Relaxed structures from a DFT study of Au on Zn's site in Zn2SnO4 (P4122)

They can include metastable forms and reference structures, such as a clean host or a free molecule. Learned potentials proposed many of the starting structures, and made any amorphous part.

A periodic cell (AuO160Sn40Zn79, atomic moments summing to 0.9 μB), relaxed in r2SCAN:
280
Lattice="6.133 12.266 -8.6148 6.133 12.266 8.6148 12.266 -6.133 -8.6148" pbc="T T T"
O 18.225 7.806 -15.386
Zn 16.955 6.137 -15.121
O 16.799 9.332 -13.056
O 16.832 3.205 -13.003
O 16.867 6.074 -12.999
Sn 15.343 4.705 -12.922
O 13.844 6.076 -12.871
Zn 18.401 10.866 -12.926
O 13.842 9.34 -12.842
O 19.92 9.409 -12.796
Zn 16.857 7.704 -11.862
O 15.202 4.556 -10.854
O 15.191 10.683 -10.85
Zn 13.645 0.002 -10.773
Sn 13.702 3.064 -10.773
O 12.33 4.566 -10.827
Zn 13.647 6.131 -10.771
Sn 13.7 9.193 -10.772
Sn 19.825 9.198 -10.757
O 12.326 10.691 -10.827
O 18.444 10.699 -10.794
Zn 19.768 12.255 -10.768
O 12.327 1.567 -10.722
O 15.197 1.577 -10.686
O 12.327 7.693 -10.718
O 15.204 7.71 -10.694
O 18.454 7.688 -10.698
O 18.455 13.828 -10.711
O 21.328 13.846 -10.681
Zn 10.703 4.578 -9.704
Zn 16.831 4.559 -9.67
Zn 10.705 10.707 -9.705
Zn 16.832 10.711 -9.685
Zn 12.228 -4.752 -8.74
O 13.827 0.053 -8.673
O 13.845 2.926 -8.704
O 13.838 6.186 -8.676
O 7.713 9.073 -8.691
O 13.845 9.054 -8.703
O 7.69 12.326 -8.688
O 13.832 12.322 -8.672
O 19.967 12.329 -8.662
O 19.977 15.194 -8.7
O 10.697 0.067 -8.567
Zn 12.267 1.374 -8.62
Sn 15.327 1.423 -8.613
O 10.698 6.192 -8.568
O 16.836 6.187 -8.558
Zn 12.269 7.501 -8.621
Zn 18.394 7.52 -8.601
Sn 9.197 7.567 -8.618
Sn 15.336 7.562 -8.621
O 10.699 12.314 -8.586
O 16.831 12.325 -8.555
Zn 12.26 13.638 -8.609
Zn 18.399 13.64 -8.615
Sn 15.331 13.697 -8.615
Sn 21.466 13.701 -8.615
O 10.686 2.932 -8.54
O 10.686 9.059 -8.538
O 16.817 9.059 -8.529
O 16.822 15.191 -8.531
Zn 13.812 -1.577 -7.542
Zn 7.687 4.571 -7.548
Zn 13.821 4.568 -7.546
Zn 7.704 10.732 -7.522
Zn 13.818 10.703 -7.549
Zn 19.956 10.708 -7.541
Zn 19.947 16.836 -7.547
O 9.314 -4.539 -6.569
O 9.341 1.581 -6.551
O 9.4 13.787 -6.583
Sn 10.75 -2.982 -6.53
O 12.211 1.581 -6.523
O 15.466 1.568 -6.544
Sn 10.833 3.075 -6.473
Zn 10.887 6.131 -6.464
Zn 17.017 6.126 -6.462
O 6.082 7.713 -6.515
O 9.345 7.703 -6.547
O 12.212 7.692 -6.528
O 15.473 7.706 -6.549
O 18.335 7.697 -6.509
Sn 4.709 9.21 -6.464
Sn 10.841 9.192 -6.473
Sn 16.962 9.2 -6.463
Zn 10.862 12.264 -6.458
Zn 17.025 12.268 -6.463
O 12.213 13.825 -6.516
O 15.475 13.841 -6.545
O 18.343 13.834 -6.515
O 21.614 13.855 -6.545
Sn 10.819 15.315 -6.458
Sn 16.965 15.331 -6.462
Zn 17.019 18.391 -6.455
O 9.285 -1.527 -6.382
O 12.178 -1.542 -6.433
Zn 10.893 0.033 -6.448
O 15.467 4.547 -6.381
O 6.078 4.574 -6.407
O 9.333 4.554 -6.383
O 12.207 4.571 -6.414
O 6.076 10.734 -6.383
O 12.198 10.702 -6.419
O 15.466 10.686 -6.384
O 18.338 10.698 -6.409
O 12.194 16.818 -6.402
O 15.467 16.816 -6.377
O 18.342 16.83 -6.403
O 21.605 16.828 -6.382
O 9.332 10.662 -6.327
Zn 7.697 1.551 -5.392
Zn 13.824 1.551 -5.387
Zn 7.701 7.676 -5.389
Zn 13.827 7.684 -5.396
Au 7.329 13.448 -5.392
Zn 13.825 13.825 -5.395
Zn 19.964 13.826 -5.393
Zn 19.951 19.959 -5.386
O 10.705 -0.067 -4.357
O 4.559 3.211 -4.394
O 10.686 3.197 -4.4
O 16.814 3.199 -4.385
O 4.572 6.078 -4.368
O 10.697 6.057 -4.365
O 16.826 6.068 -4.365
O 10.737 9.278 -4.391
O 16.82 9.341 -4.395
O 16.836 12.208 -4.365
O 10.673 15.459 -4.386
O 16.823 15.473 -4.392
O 10.687 18.327 -4.358
O 16.832 18.333 -4.356
Zn 6.131 -1.376 -4.307
Sn 9.195 -1.427 -4.3
Sn 9.195 4.687 -4.31
Zn 12.265 4.746 -4.312
Sn 15.325 4.694 -4.312
Zn 6.134 4.755 -4.306
O 7.7 6.067 -4.252
O 13.827 6.07 -4.262
Zn 6.138 10.82 -4.262
Sn 15.336 10.836 -4.316
Zn 12.297 10.89 -4.333
Zn 18.403 10.894 -4.316
O 10.72 12.173 -4.339
O 13.841 12.212 -4.261
O 19.97 12.213 -4.261
Sn 9.181 16.954 -4.303
Zn 12.253 17.012 -4.307
Sn 15.326 16.962 -4.308
Zn 18.402 17.021 -4.308
O 13.824 18.333 -4.25
O 7.696 -0.056 -4.248
O 13.827 -0.048 -4.249
O 7.708 3.196 -4.227
O 13.837 3.202 -4.227
O 7.728 9.304 -4.197
O 13.844 9.338 -4.24
O 19.982 9.342 -4.238
Sn 9.283 10.741 -4.236
O 13.841 15.467 -4.226
O 19.989 15.475 -4.227
O 7.807 12.086 -3.999
Zn 16.826 7.693 -3.252
Zn 4.58 1.562 -3.24
Zn 10.712 1.556 -3.234
Zn 10.702 7.648 -3.211
Zn 4.578 7.682 -3.225
Zn 10.685 13.809 -3.232
Zn 16.842 13.828 -3.238
Zn 10.703 19.944 -3.23
Zn 16.838 19.951 -3.227
O 2.935 4.565 -2.25
O 15.18 10.693 -2.254
Sn 7.564 3.055 -2.156
Sn 13.696 3.058 -2.157
O 9.059 4.543 -2.239
O 6.19 4.557 -2.21
O 12.32 4.558 -2.211
O 15.184 4.554 -2.243
Zn 13.632 6.124 -2.162
Sn 13.688 9.198 -2.172
Sn 19.846 9.211 -2.172
O 9.102 10.597 -2.176
O 6.191 10.664 -2.174
O 12.323 10.699 -2.215
O 18.462 10.704 -2.222
Zn 13.637 12.268 -2.163
Sn 13.691 15.328 -2.159
O 9.057 16.83 -2.221
O 12.322 16.832 -2.207
O 15.188 16.819 -2.238
Zn 13.637 18.396 -2.155
Zn 7.503 -0.006 -2.149
O 2.927 1.576 -2.088
O 6.189 1.56 -2.102
O 9.063 1.571 -2.072
Zn 7.507 6.113 -2.143
O 6.187 7.677 -2.085
O 9.057 7.669 -2.052
O 12.321 7.69 -2.1
O 15.177 7.707 -2.093
O 18.461 7.709 -2.143
Sn 7.57 9.164 -2.124
O 12.317 13.829 -2.104
O 15.192 13.845 -2.077
O 12.321 19.967 -2.097
O 15.188 19.977 -2.071
Sn 13.694 21.467 -2.15
Zn 7.507 12.227 -2.032
O 9.062 13.852 -2.046
Zn 4.574 4.57 -1.078
Zn 10.703 4.569 -1.081
Zn 16.831 4.571 -1.096
Zn 16.831 10.739 -1.113
Zn 10.701 16.848 -1.083
Zn 10.738 10.694 -1.044
O 1.589 2.934 -0.113
O 7.71 2.92 -0.086
O 13.816 6.188 -0.06
O 7.704 9.036 -0.056
O 13.81 9.062 -0.098
O 13.827 12.331 -0.065
O 7.705 15.187 -0.069
O 13.841 15.193 -0.088
O 13.83 18.461 -0.053
Sn 3.067 1.43 -0.015
O 7.693 6.175 -0.04
O 16.801 6.194 0.022
Zn 6.129 7.492 0.021
Sn 9.196 7.545 0.02
Zn 12.254 7.51 0
Sn 15.302 7.573 -0.026
O 16.735 9.105 0.024
O 7.707 12.325 -0.012
Zn 12.263 13.647 -0.004
Sn 9.209 13.71 0.011
Sn 15.331 13.702 -0.008
Zn 12.268 19.779 -0.001
O 4.561 2.928 0.074
O 4.56 6.183 0.057
O 10.699 6.178 0.062
O 4.552 9.048 0.092
O 10.687 9.041 0.1
O 10.702 12.325 0.065
O 10.694 15.202 0.088
O 10.704 18.465 0.057
O 10.692 21.336 0.084
Zn 7.678 4.556 1.082
Zn 7.69 10.688 1.096
Zn 13.79 10.714 1.055
O 6.062 7.683 2.114
O 9.334 7.699 2.087
O 12.202 7.691 2.108
O 9.345 13.848 2.077
O 12.21 13.833 2.099
O 3.191 4.54 2.238
Zn 4.738 6.113 2.158
Sn 4.693 9.186 2.162
Sn 10.829 9.188 2.165
O 6.066 10.689 2.211
O 9.337 10.679 2.241
O 12.197 10.695 2.21
Zn 10.889 12.267 2.158
Sn 10.842 15.338 2.153
O 9.343 16.825 2.231
Zn 10.897 18.407 2.151
Zn 7.681 7.683 3.238
Zn 7.694 13.821 3.223
O 10.686 9.333 4.231
Sn 9.198 10.827 4.307
Zn 6.129 10.886 4.307
O 10.696 12.203 4.252
Sn 9.203 16.973 4.297
O 7.705 9.335 4.393
O 7.698 12.203 4.353
O 6.19 10.705 6.404
O 9.057 10.686 6.374
Zn 7.522 12.265 6.446

A periodic cell (AuO160Sn40Zn79, charge +2, atomic moments summing to 2.8 μB), relaxed in r2SCAN:
280
Lattice="6.133 12.266 -8.6148 6.133 12.266 8.6148 12.266 -6.133 -8.6148" pbc="T T T"
O 18.245 7.666 -15.197
Zn 16.927 6.085 -15.092
O 16.818 3.196 -13.002
O 16.839 6.062 -12.987
O 16.813 9.333 -13.022
Sn 15.319 4.694 -12.914
O 13.832 6.074 -12.866
Zn 18.379 10.912 -12.913
O 13.84 9.34 -12.838
O 19.891 9.449 -12.814
Zn 16.833 7.684 -11.846
O 15.193 4.549 -10.851
O 15.191 10.686 -10.851
Zn 13.639 -0.003 -10.769
Sn 13.692 3.062 -10.767
O 12.323 4.563 -10.824
Zn 13.637 6.128 -10.765
Sn 13.696 9.194 -10.768
O 12.327 10.699 -10.824
O 18.447 10.712 -10.815
Zn 19.777 12.278 -10.764
O 12.322 1.56 -10.714
O 15.187 1.571 -10.68
O 12.324 7.696 -10.714
O 15.195 7.71 -10.688
O 18.466 7.696 -10.725
Sn 19.818 9.215 -10.712
O 18.457 13.83 -10.718
O 21.326 13.841 -10.691
Zn 10.702 4.577 -9.699
Zn 16.822 4.566 -9.677
Zn 10.708 10.69 -9.707
Zn 16.822 10.712 -9.681
Zn 12.238 -4.753 -8.683
O 13.826 0.051 -8.664
O 13.841 2.918 -8.697
O 13.834 6.188 -8.673
O 7.709 9.06 -8.695
O 13.843 9.056 -8.699
O 7.69 12.338 -8.654
O 13.835 12.323 -8.667
O 19.967 12.323 -8.673
O 19.977 15.188 -8.702
O 10.696 0.051 -8.558
Zn 12.261 1.376 -8.618
Sn 15.328 1.425 -8.61
O 10.698 6.19 -8.561
O 16.835 6.19 -8.565
Zn 12.267 7.5 -8.619
Zn 18.387 7.513 -8.595
Sn 9.198 7.562 -8.617
Sn 15.333 7.562 -8.618
O 10.709 12.314 -8.57
O 16.834 12.325 -8.559
Zn 12.279 13.637 -8.62
Zn 18.398 13.643 -8.614
Sn 15.336 13.699 -8.618
Sn 21.468 13.698 -8.62
O 10.685 2.924 -8.535
O 10.685 9.06 -8.531
O 16.824 9.059 -8.534
O 16.821 15.194 -8.531
Zn 13.813 -1.564 -7.549
Zn 7.686 4.57 -7.546
Zn 13.819 4.57 -7.546
Zn 7.68 10.699 -7.543
Zn 13.827 10.702 -7.547
Zn 19.959 10.728 -7.516
Zn 19.941 16.831 -7.55
O 9.449 13.761 -6.568
O 9.323 -4.56 -6.548
Sn 10.752 -3.025 -6.477
Zn 10.886 0.012 -6.466
O 9.342 1.573 -6.546
O 12.205 1.562 -6.516
O 15.477 1.569 -6.539
Sn 10.832 3.069 -6.466
Zn 10.887 6.125 -6.465
Zn 17.018 6.133 -6.458
O 6.075 7.698 -6.515
O 9.338 7.707 -6.545
O 12.21 7.696 -6.521
O 15.474 7.709 -6.548
O 18.336 7.701 -6.51
Sn 4.699 9.187 -6.466
Sn 10.832 9.186 -6.469
Sn 16.964 9.202 -6.46
Zn 10.907 12.247 -6.472
Zn 17.02 12.268 -6.459
O 12.212 13.827 -6.514
O 15.474 13.841 -6.546
O 18.34 13.831 -6.516
O 21.605 13.843 -6.546
Sn 16.968 15.333 -6.461
Sn 10.869 15.358 -6.467
Zn 17.02 18.396 -6.459
O 9.303 -1.551 -6.376
O 12.191 -1.591 -6.407
O 9.334 4.552 -6.381
O 12.207 4.565 -6.41
O 15.468 4.553 -6.382
O 6.065 10.708 -6.389
O 9.328 10.681 -6.358
O 12.196 10.704 -6.411
O 15.466 10.687 -6.381
O 18.335 10.704 -6.404
O 12.222 16.85 -6.4
O 15.473 16.82 -6.378
O 18.342 16.833 -6.404
O 21.599 16.817 -6.378
Zn 7.692 1.556 -5.394
Zn 13.823 1.572 -5.395
Zn 7.694 7.67 -5.394
Zn 13.829 7.684 -5.393
Au 7.662 13.792 -5.385
Zn 13.841 13.819 -5.384
Zn 19.956 13.816 -5.388
Zn 19.931 19.958 -5.371
O 10.703 -0.067 -4.36
O 4.554 3.209 -4.395
O 10.686 3.201 -4.395
O 16.822 3.209 -4.391
O 4.566 6.07 -4.361
O 10.697 6.064 -4.366
O 16.832 6.073 -4.36
O 10.713 9.303 -4.39
O 16.82 9.341 -4.39
O 10.674 12.19 -4.361
O 16.83 12.207 -4.361
O 10.652 15.456 -4.398
O 16.82 15.472 -4.391
O 16.834 18.34 -4.36
O 10.719 18.351 -4.367
Zn 6.127 -1.375 -4.306
Sn 9.185 -1.431 -4.298
O 13.829 -0.053 -4.258
Sn 9.195 4.693 -4.311
Sn 15.331 4.701 -4.312
Zn 6.133 4.753 -4.308
Zn 12.264 4.752 -4.312
O 13.829 6.072 -4.256
Zn 6.084 10.794 -4.282
Sn 9.238 10.753 -4.287
Sn 15.332 10.833 -4.312
Zn 12.277 10.883 -4.306
Zn 18.396 10.893 -4.308
O 13.826 12.204 -4.257
O 19.964 12.205 -4.251
Sn 9.224 17 -4.305
Zn 12.282 17.027 -4.3
Sn 15.334 16.967 -4.307
Zn 18.392 17.021 -4.304
O 13.838 18.344 -4.25
O 7.696 -0.054 -4.249
O 7.706 3.201 -4.226
O 13.843 3.205 -4.227
O 7.697 6.071 -4.249
O 7.703 9.325 -4.216
O 13.839 9.338 -4.231
O 19.973 9.337 -4.227
O 7.664 12.117 -4.174
O 13.836 15.472 -4.23
O 19.978 15.466 -4.224
Zn 4.587 1.564 -3.251
Zn 10.708 1.568 -3.232
Zn 4.564 7.667 -3.216
Zn 10.709 7.656 -3.216
Zn 16.835 7.694 -3.247
Zn 10.704 13.811 -3.221
Zn 16.842 13.827 -3.236
Zn 10.717 19.974 -3.23
Zn 16.841 19.958 -3.233
Sn 7.562 3.062 -2.155
Sn 13.696 3.067 -2.158
O 2.924 4.55 -2.233
O 6.187 4.561 -2.206
O 9.055 4.55 -2.239
O 12.32 4.563 -2.212
O 15.19 4.556 -2.239
Zn 7.506 6.122 -2.15
Zn 13.635 6.127 -2.16
Sn 13.692 9.196 -2.16
Sn 19.832 9.202 -2.163
O 6.187 10.69 -2.202
O 9.055 10.687 -2.226
O 12.318 10.698 -2.214
O 15.185 10.685 -2.242
O 18.456 10.694 -2.202
Zn 13.641 12.265 -2.155
Sn 13.695 15.327 -2.157
O 9.055 16.817 -2.242
O 12.319 16.829 -2.216
O 15.187 16.818 -2.238
Zn 13.643 18.397 -2.154
Sn 13.698 21.465 -2.151
Zn 7.506 0 -2.15
O 2.924 1.573 -2.098
O 6.185 1.564 -2.095
O 9.059 1.574 -2.073
O 6.186 7.692 -2.093
O 9.06 7.708 -2.066
O 12.325 7.693 -2.093
O 15.193 7.711 -2.075
O 18.457 7.696 -2.109
Sn 7.564 9.18 -2.137
Zn 7.499 12.242 -2.079
O 9.032 13.844 -2.08
O 12.317 13.828 -2.105
O 15.19 13.84 -2.076
O 12.326 19.965 -2.096
O 15.193 19.981 -2.07
Zn 4.571 4.581 -1.086
Zn 10.702 4.576 -1.083
Zn 16.834 4.568 -1.09
Zn 10.721 10.702 -1.059
Zn 16.83 10.72 -1.094
Zn 10.714 16.844 -1.074
Sn 3.081 1.421 -0.056
O 1.574 2.899 -0.074
O 7.706 2.923 -0.081
O 7.696 6.192 -0.055
O 13.828 6.187 -0.056
O 7.71 9.06 -0.077
O 13.842 9.063 -0.087
O 13.826 12.326 -0.062
O 7.705 15.195 -0.055
O 13.839 15.189 -0.087
O 13.83 18.456 -0.057
Zn 6.13 7.504 0.007
Zn 12.259 7.508 0.001
Sn 9.2 7.56 0.006
Sn 15.313 7.566 -0.013
O 7.695 12.328 -0.041
O 10.695 12.328 0.048
Zn 12.266 13.645 -0.001
Sn 9.202 13.703 0.006
Sn 15.33 13.696 -0.006
Zn 12.267 19.771 -0.002
O 4.546 2.923 0.088
O 4.563 6.182 0.064
O 10.699 6.188 0.056
O 16.824 6.192 0.057
O 4.553 9.053 0.084
O 10.686 9.058 0.088
O 16.818 9.057 0.078
O 10.682 15.195 0.078
O 10.699 18.458 0.053
O 10.687 21.331 0.084
Zn 7.709 4.576 1.069
Zn 7.69 10.7 1.092
Zn 13.795 10.715 1.063
O 6.078 7.708 2.101
O 9.34 7.709 2.074
O 12.203 7.698 2.098
O 9.341 13.843 2.071
O 12.206 13.831 2.095
Sn 10.837 15.332 2.15
O 3.19 4.518 2.244
Zn 4.769 6.149 2.151
Sn 4.699 9.205 2.154
Sn 10.829 9.201 2.159
O 6.071 10.704 2.207
O 9.336 10.689 2.238
O 12.2 10.702 2.21
Zn 10.887 12.268 2.155
O 9.342 16.822 2.239
O 12.207 16.834 2.206
Zn 10.888 18.394 2.152
Zn 7.695 7.693 3.232
Zn 7.692 13.82 3.225
O 10.687 9.341 4.228
Sn 9.198 10.834 4.308
Zn 6.131 10.888 4.305
O 10.699 12.206 4.252
Sn 9.196 16.965 4.309
O 7.708 9.342 4.394
O 7.696 12.206 4.359
O 6.19 10.701 6.412
O 9.055 10.696 6.382
Zn 7.506 12.255 6.446

A periodic cell (AuO64Sn16Zn31, charge -1), relaxed in r2SCAN:
112
Lattice="6.133 6.133 -8.6148 6.133 -6.133 -8.6148 -6.133 6.133 -8.6148" pbc="T T T"
Zn 4.788 6.152 -23.69
O 4.537 3.2 -21.639
O 4.563 6.068 -21.592
Zn 6.066 4.64 -21.533
O 7.735 3.142 -21.44
O 2.925 4.579 -19.483
Sn 7.568 3.065 -19.375
O 6.176 4.545 -19.42
O 2.925 1.599 -19.302
O 6.186 1.575 -19.327
O 9.066 1.577 -19.287
O 2.929 7.731 -19.325
Zn 4.563 4.588 -18.308
O 1.588 0.058 -17.309
O 7.696 0.079 -17.283
O 7.702 2.934 -17.313
O 1.602 2.96 -17.319
O 1.566 6.208 -17.296
Sn 3.066 7.585 -17.256
O 1.574 9.079 -17.327
O 10.678 0.047 -17.201
O 4.58 0.065 -17.214
Zn 0.002 1.367 -17.231
Zn 6.129 1.391 -17.222
Sn 9.206 1.445 -17.215
Sn 3.08 1.452 -17.221
O 4.58 2.964 -17.177
O 4.568 6.217 -17.2
Zn 1.563 4.58 -16.14
O -0.147 1.567 -15.262
O 3.35 1.562 -15.222
O 9.31 1.607 -15.159
O -0.075 7.712 -15.159
O 3.218 7.722 -15.187
Zn 4.741 0.038 -15.075
O 6.106 1.594 -15.129
Sn -1.423 3.08 -15.1
Sn 4.705 3.084 -15.092
O -0.08 4.617 -15.059
Zn -1.401 6.148 -15.116
Zn 4.771 6.148 -15.114
Sn -1.45 9.212 -15.106
O 9.328 -1.566 -15
O 6.066 -1.539 -15.028
O 3.23 4.611 -15.007
O 6.083 4.591 -15.033
O -0.067 10.686 -15.041
Zn 1.556 7.727 -14.05
Zn 7.698 1.584 -14.008
Au 1.524 1.6 -13.373
O 4.596 -2.949 -13.019
O 4.551 -0.078 -12.961
O -1.589 3.232 -13.025
O 4.549 3.262 -13.011
O -1.589 6.119 -12.992
O 4.618 6.138 -12.991
Sn 3.097 -1.508 -12.911
Zn 6.135 -1.357 -12.926
Sn 9.183 -1.414 -12.936
O 7.69 -0.038 -12.875
O 7.701 3.231 -12.851
O 1.489 3.557 -12.855
Sn 3.1 4.812 -12.934
Zn 6.142 4.77 -12.932
Zn -0.011 4.897 -12.947
O 1.599 6.19 -12.86
O 7.707 -2.915 -12.842
O 1.498 -0.328 -12.808
Zn -1.523 1.578 -11.887
Zn 4.529 1.582 -11.894
Zn -1.562 7.708 -11.824
O -3.208 4.571 -10.87
O 2.938 4.591 -10.863
Sn 7.572 -3.042 -10.76
O 2.946 -1.608 -10.845
O 6.196 -1.546 -10.829
Zn 1.338 -0.004 -10.769
Zn 7.504 0.027 -10.78
Sn 1.42 3.112 -10.786
Sn 7.561 3.083 -10.784
O 0.05 4.614 -10.808
O 6.195 4.589 -10.835
Zn 1.385 6.16 -10.764
O 6.203 -4.548 -10.698
O 0.038 1.602 -10.671
O 2.917 1.616 -10.686
O 6.176 1.588 -10.748
Zn 4.573 -1.543 -9.697
Zn -1.566 4.594 -9.705
Zn 4.57 4.586 -9.71
O 1.561 0.068 -8.688
O 1.575 2.965 -8.708
O 4.507 -3.159 -8.56
O 4.556 0.09 -8.592
Zn 0 1.409 -8.622
Zn 6.127 1.395 -8.645
Sn 3.049 1.458 -8.639
O 4.549 2.94 -8.554
O -1.583 2.95 -8.548
Zn 1.562 -1.552 -7.553
Zn -4.571 4.606 -7.534
Zn 1.548 4.605 -7.549
O 3.19 1.594 -6.568
O -0.045 1.586 -6.54
Sn -1.423 3.081 -6.487
O 3.205 -1.548 -6.391
O -2.929 4.535 -6.372
Zn 1.556 1.575 -5.389
Sn 3.065 -1.421 -4.323
O 1.574 -0.034 -4.259
Zn -1.551 1.579 -3.195
Zn 1.392 0.019 -2.155

A periodic cell (AuO64Sn16Zn31, atomic moments summing to 0.9 μB), relaxed in r2SCAN:
112
Lattice="6.133 6.133 -8.6148 6.133 -6.133 -8.6148 -6.133 6.133 -8.6148" pbc="T T T"
Zn 4.747 6.099 -23.673
O 4.521 3.163 -21.638
O 4.557 6.027 -21.584
Zn 6.058 4.577 -21.521
O 7.722 3.114 -21.423
Zn 4.564 7.668 -20.482
O 2.917 4.54 -19.469
Sn 7.57 3.035 -19.358
O 6.177 4.521 -19.421
O 2.921 1.565 -19.285
O 6.181 1.555 -19.312
O 9.076 1.564 -19.27
O 2.908 7.699 -19.312
Zn 4.556 4.549 -18.299
O 1.565 0.047 -17.273
O 7.705 0.051 -17.27
O 1.573 2.919 -17.301
O 7.718 2.919 -17.297
O 1.556 6.178 -17.289
O 1.567 9.048 -17.32
O 4.569 0.043 -17.19
O 10.7 0.051 -17.157
Zn 0.008 1.371 -17.216
Sn 3.067 1.425 -17.21
Zn 6.127 1.359 -17.21
Sn 9.201 1.426 -17.205
O 4.567 2.926 -17.156
O 4.561 6.188 -17.203
Sn 3.055 7.555 -17.243
Zn 7.679 4.568 -16.153
Zn 1.553 4.56 -16.135
Zn 1.548 10.701 -16.141
O 3.324 1.541 -15.195
O -0.087 7.683 -15.152
O 3.206 7.691 -15.179
Zn 4.731 0 -15.065
O -0.116 1.548 -15.143
O 6.096 1.564 -15.122
O 9.334 1.571 -15.141
Sn -1.455 3.08 -15.063
Sn 4.698 3.057 -15.078
Zn -1.425 6.131 -15.111
Zn 4.762 6.12 -15.108
Sn -1.472 9.175 -15.107
O 6.058 -1.572 -15.019
O -0.09 4.589 -15.035
O 3.213 4.577 -14.994
O 6.071 4.561 -15.02
O -0.087 10.653 -15.035
Zn 7.689 1.548 -13.993
Zn 1.544 7.692 -14.043
Au 1.407 1.552 -13.536
O 4.585 -2.978 -13.019
O 4.527 -0.106 -12.956
O -1.603 3.204 -12.999
O 4.519 3.219 -13.001
O -1.604 6.087 -12.982
O 4.601 6.102 -12.982
Sn 3.089 -1.551 -12.919
Sn 9.172 -1.457 -12.924
Zn 6.125 -1.392 -12.922
O 1.481 -0.349 -12.876
O 7.684 -0.074 -12.866
Zn 6.134 4.75 -12.925
Sn 3.086 4.776 -12.927
Zn -0.017 4.883 -12.923
O 7.696 -2.946 -12.83
O 7.69 3.2 -12.837
O 1.477 3.475 -12.837
O 1.587 6.15 -12.846
Zn 4.547 1.548 -11.877
Zn -1.572 7.68 -11.817
O 2.925 4.572 -10.852
Sn 7.565 -3.083 -10.754
O 2.923 -1.605 -10.847
O 6.183 -1.588 -10.822
Zn 1.336 -0.046 -10.761
Zn 7.489 -0.014 -10.771
Sn 7.545 3.057 -10.771
O -3.226 4.546 -10.848
O 0.03 4.611 -10.795
O 6.181 4.563 -10.824
O 6.193 -4.579 -10.692
O 0.059 1.574 -10.733
O 2.862 1.585 -10.741
O 6.167 1.556 -10.731
Sn 1.396 3.122 -10.744
Zn 1.382 6.148 -10.75
Zn 4.57 -1.584 -9.69
Zn -1.592 4.571 -9.683
Zn 4.571 4.582 -9.692
O 1.554 0.049 -8.689
Sn 3.045 1.433 -8.651
O 1.564 2.929 -8.702
O 4.54 0.06 -8.601
Zn -0.013 1.367 -8.633
Zn 6.123 1.362 -8.628
O 4.527 2.917 -8.561
O 4.555 -3.216 -8.514
O -1.581 2.908 -8.549
Zn 1.539 4.572 -7.531
O 3.177 1.561 -6.577
O -0.052 1.553 -6.539
Sn -1.428 3.044 -6.486
O 3.186 -1.568 -6.371
O -2.931 4.503 -6.376
O 3.18 4.534 -6.376
Zn 1.551 1.546 -5.382
Sn 3.047 -1.444 -4.297
O 1.561 -0.062 -4.247
Zn -1.55 1.551 -3.201
Zn 1.377 -0.014 -2.135

A periodic cell (AuO64Sn16Zn31, atomic moments summing to 0.9 μB), relaxed in r2SCAN:
112
Lattice="6.133 6.133 -8.6148 6.133 -6.133 -8.6148 -6.133 6.133 -8.6148" pbc="T T T"
O 6.102 4.585 -23.651
Zn 4.787 6.153 -23.698
O 4.582 3.232 -21.642
O 4.589 6.093 -21.598
O 7.731 3.204 -21.455
Sn 3.089 4.719 -21.544
Zn 6.156 4.769 -21.545
O 2.945 4.569 -19.481
O 2.946 1.589 -19.377
O 6.212 1.597 -19.35
Sn 7.59 3.092 -19.387
O 6.207 4.583 -19.432
O 9.076 1.589 -19.305
O 2.936 7.719 -19.308
Zn 4.586 4.578 -18.321
O 4.63 0.053 -17.252
O 7.732 0.079 -17.28
Zn 0.026 1.386 -17.253
Sn 3.127 1.409 -17.346
Zn 6.171 1.392 -17.254
O 1.631 2.911 -17.342
O 7.726 2.942 -17.318
O 1.573 6.187 -17.287
O 1.587 9.062 -17.326
O 10.716 0.071 -17.195
Sn 9.227 1.455 -17.237
O 4.581 2.934 -17.171
O 4.563 6.18 -17.169
Zn 0.012 7.513 -17.233
Sn 3.072 7.564 -17.237
Zn 1.55 4.551 -16.168
O 3.376 1.411 -15.31
O -0.103 1.593 -15.229
O 9.346 1.592 -15.168
O 3.213 7.692 -15.164
Zn 4.83 -0.033 -15.13
O 6.12 1.574 -15.148
Sn -1.438 3.096 -15.091
Sn 4.741 3.062 -15.111
Zn 4.752 6.133 -15.079
Zn -1.373 6.154 -15.086
O -0.048 7.713 -15.136
Sn -1.409 9.221 -15.093
O 9.367 -1.553 -14.999
O 3.19 4.501 -14.984
O -0.06 4.594 -15.031
O 6.079 4.578 -15.027
Zn 7.72 1.566 -14.002
Au 1.831 1.837 -14.005
Zn 1.566 7.714 -14.007
O 4.58 -2.936 -13.016
O 4.589 -0.061 -12.986
O -1.592 3.223 -13.019
O 4.503 3.183 -13.038
O -1.58 6.094 -12.984
O 4.576 6.076 -12.984
O 7.728 -2.909 -12.858
Sn 3.096 -1.445 -12.923
Zn 6.148 -1.37 -12.926
O 7.715 -0.051 -12.878
Sn 3.066 4.73 -12.905
Zn -0.031 4.831 -12.889
Zn 6.134 4.755 -12.932
O 1.579 6.111 -12.867
O 1.593 -0.114 -12.786
O 7.697 3.217 -12.85
O 1.413 3.379 -12.704
Zn -1.531 1.58 -11.859
Zn -1.521 7.725 -11.879
Zn 4.562 1.548 -11.847
O -3.212 4.558 -10.867
Sn 7.588 -3.052 -10.793
O 2.966 -1.584 -10.848
O 6.212 -1.556 -10.827
Zn 1.392 0.03 -10.768
Zn 7.525 0.011 -10.777
Sn 7.567 3.068 -10.78
O 0.057 4.631 -10.761
O 2.937 4.579 -10.841
O 6.185 4.561 -10.847
Zn 1.395 6.173 -10.765
O 6.211 -4.551 -10.731
O 0.057 1.598 -10.683
O 2.918 1.628 -10.678
O 6.194 1.567 -10.723
Sn 1.409 3.122 -10.674
Zn 4.591 -1.549 -9.695
Zn -1.577 4.553 -9.699
Zn 4.583 4.586 -9.693
O 1.584 0.077 -8.671
O -4.531 6.193 -8.725
O 4.577 0.074 -8.571
Zn -0.001 1.356 -8.608
Sn 3.084 1.451 -8.613
O 1.592 2.942 -8.644
O 4.554 -3.176 -8.547
O -1.575 2.919 -8.532
O 4.569 2.941 -8.539
Zn -4.55 4.599 -7.556
Zn 1.572 -1.545 -7.55
Zn 1.587 4.61 -7.528
O -0.051 1.556 -6.52
O 3.223 1.596 -6.544
Sn -1.425 3.052 -6.466
O 3.204 -1.551 -6.383
O -2.909 4.537 -6.387
O -0.039 4.552 -6.414
Zn 1.571 1.571 -5.394
Sn 3.059 -1.427 -4.318
O 1.562 -0.054 -4.273
Zn -1.549 1.567 -3.23
Zn 1.358 -0.002 -2.185
